Relaxed structures: R-3m Bi(01-12) on P21/m Ta2Se3(10-1)

6 cells of Bi(01-12) on 4 of Ta2Se3(10-1), with [01-1-1] along [101]; the film is strained by +3.4% and +0.7% in the plane and −0.7% along its normal. The learned potential PET-MAD placed the film on the substrate, for up to three pairs of terminations. DFT then relaxed up to 6 Å on each side of the interface, with the rest of the substrate held and the rest of the film rigid, and the same atoms of each slab alone.

The interface (Bi48Se48Ta32), relaxed in r2SCAN+rVV10:
128
Lattice="0 9.912 0 -13.6598 0 0 0 0 35.84" pbc="T T F"
Se -11.094 6.409 6.806
Se -7.679 6.409 6.806
Se -4.264 6.409 6.806
Se -0.85 6.409 6.806
Se -12.801 9.642 6.938
Se -9.386 9.642 6.938
Se -5.971 9.642 6.938
Se -2.556 9.642 6.938
Se -12.801 3.419 7.232
Se -9.386 3.419 7.232
Se -5.971 3.419 7.232
Se -2.556 3.419 7.232
Ta -11.093 1.585 7.754
Ta -7.678 1.585 7.754
Ta -4.263 1.585 7.754
Ta -0.848 1.585 7.754
Ta -11.097 8.292 8.521
Ta -7.682 8.292 8.521
Ta -4.267 8.292 8.521
Ta -0.852 8.292 8.521
Ta -12.804 5.808 8.632
Ta -9.389 5.808 8.632
Ta -5.974 5.808 8.632
Ta -2.559 5.808 8.632
Ta -12.802 2.616 9.771
Ta -9.387 2.616 9.771
Ta -5.973 2.616 9.771
Ta -2.558 2.616 9.771
Se -11.094 0.7 10.098
Se -7.679 0.7 10.098
Se -4.264 0.7 10.098
Se -0.849 0.7 10.098
Se -12.804 7.702 10.306
Se -9.389 7.702 10.306
Se -5.974 7.702 10.306
Se -2.559 7.702 10.306
Se -11.094 4.604 10.406
Se -7.679 4.604 10.406
Se -4.264 4.604 10.406
Se -0.849 4.604 10.406
Se -9.386 2.499 12.687
Se -2.567 2.503 12.681
Se -12.809 2.477 12.781
Se -5.98 2.474 12.772
Se -4.26 9.272 12.85
Se -11.077 9.274 12.851
Se -7.663 9.26 12.956
Se -0.829 9.259 12.977
Se -12.794 6.324 13.114
Se -5.966 6.338 13.088
Se -9.39 6.356 13.088
Se -2.562 6.352 13.101
Ta -11.08 4.448 13.442
Ta -7.684 4.456 13.426
Ta -4.263 4.453 13.434
Ta -0.863 4.452 13.447
Ta -10.901 1.253 14.528
Ta -7.89 1.295 14.544
Ta -4.089 1.25 14.53
Ta -1.078 1.325 14.521
Ta -12.666 8.589 14.685
Ta -5.866 8.612 14.681
Ta -9.446 8.657 14.699
Ta -2.635 8.653 14.696
Ta -12.777 5.458 15.504
Ta -9.382 5.476 15.461
Ta -5.964 5.463 15.463
Ta -2.575 5.476 15.485
Se -11.056 3.599 15.945
Se -7.689 3.617 15.932
Se -4.258 3.6 15.937
Se -0.868 3.627 15.952
Se -12.807 0.664 16.207
Se -5.978 0.654 16.258
Se -7.656 7.342 16.301
Se -0.83 7.34 16.283
Se -11.081 7.318 16.361
Se -4.276 7.325 16.353
Se -9.387 0.552 16.474
Se -2.555 0.557 16.452
Bi -12.456 5.062 19.26
Bi -3.22 5.076 19.301
Bi -10.144 3.032 19.408
Bi -5.558 3.063 19.374
Bi -7.873 5.104 19.411
Bi -12.376 0.132 19.474
Bi -7.819 0.131 19.479
Bi -1.015 2.961 19.451
Bi -5.595 7.958 19.545
Bi -3.352 0.118 19.566
Bi -10.092 8 19.564
Bi -1.028 8.022 19.555
Bi -5.561 2.695 22.439
Bi -12.42 5.532 22.36
Bi -3.267 5.517 22.38
Bi -12.389 0.567 22.515
Bi -7.836 0.633 22.497
Bi -1.011 2.624 22.5
Bi -10.141 2.66 22.461
Bi -7.858 5.495 22.466
Bi -5.567 7.538 22.547
Bi -3.318 0.6 22.579
Bi -10.133 7.558 22.565
Bi -1.015 7.591 22.565
Bi -12.415 0.231 25.923
Bi -7.862 0.231 25.923
Bi -3.309 0.231 25.923
Bi -10.139 3.13 25.931
Bi -5.585 3.13 25.931
Bi -1.032 3.13 25.931
Bi -12.415 5.187 25.923
Bi -7.862 5.187 25.923
Bi -3.309 5.187 25.923
Bi -10.139 8.086 25.931
Bi -5.585 8.086 25.931
Bi -1.032 8.086 25.931
Bi -12.417 0.625 28.966
Bi -7.864 0.625 28.966
Bi -3.311 0.625 28.966
Bi -10.141 2.647 28.986
Bi -5.588 2.647 28.986
Bi -1.034 2.647 28.986
Bi -12.417 5.581 28.966
Bi -7.864 5.581 28.966
Bi -3.311 5.581 28.966
Bi -10.141 7.604 28.986
Bi -5.588 7.604 28.986
Bi -1.034 7.604 28.986

The strained slab of R-3m Bi(01-12) alone (Bi48), relaxed in r2SCAN+rVV10:
48
Lattice="0 9.912 0 -13.6598 0 0 0 0 23.04" pbc="T T F"
Bi -12.382 0.289 6.746
Bi -7.827 0.291 6.747
Bi -3.274 0.292 6.744
Bi -10.107 3.214 6.734
Bi -5.553 3.215 6.731
Bi -0.998 3.215 6.729
Bi -12.38 5.248 6.746
Bi -7.828 5.248 6.747
Bi -3.273 5.246 6.745
Bi -10.105 8.172 6.73
Bi -5.551 8.171 6.733
Bi -0.999 8.171 6.73
Bi -12.378 0.727 9.766
Bi -7.825 0.727 9.766
Bi -3.272 0.727 9.766
Bi -10.101 2.784 9.754
Bi -5.55 2.783 9.754
Bi -0.995 2.783 9.755
Bi -12.378 5.682 9.766
Bi -7.826 5.683 9.766
Bi -3.272 5.681 9.765
Bi -10.101 7.74 9.754
Bi -5.549 7.74 9.754
Bi -0.994 7.74 9.754
Bi -12.373 0.19 13.248
Bi -7.82 0.19 13.248
Bi -3.267 0.19 13.248
Bi -12.373 5.146 13.248
Bi -7.82 5.146 13.248
Bi -3.267 5.146 13.248
Bi -10.096 3.089 13.255
Bi -5.543 3.089 13.255
Bi -0.99 3.089 13.255
Bi -10.096 8.045 13.255
Bi -5.543 8.045 13.255
Bi -0.99 8.045 13.255
Bi -12.375 0.584 16.291
Bi -7.822 0.584 16.291
Bi -3.268 0.584 16.291
Bi -10.099 2.607 16.311
Bi -5.545 2.607 16.311
Bi -0.992 2.607 16.311
Bi -12.375 5.54 16.291
Bi -7.822 5.54 16.291
Bi -3.268 5.54 16.291
Bi -10.099 7.563 16.311
Bi -5.545 7.563 16.311
Bi -0.992 7.563 16.311
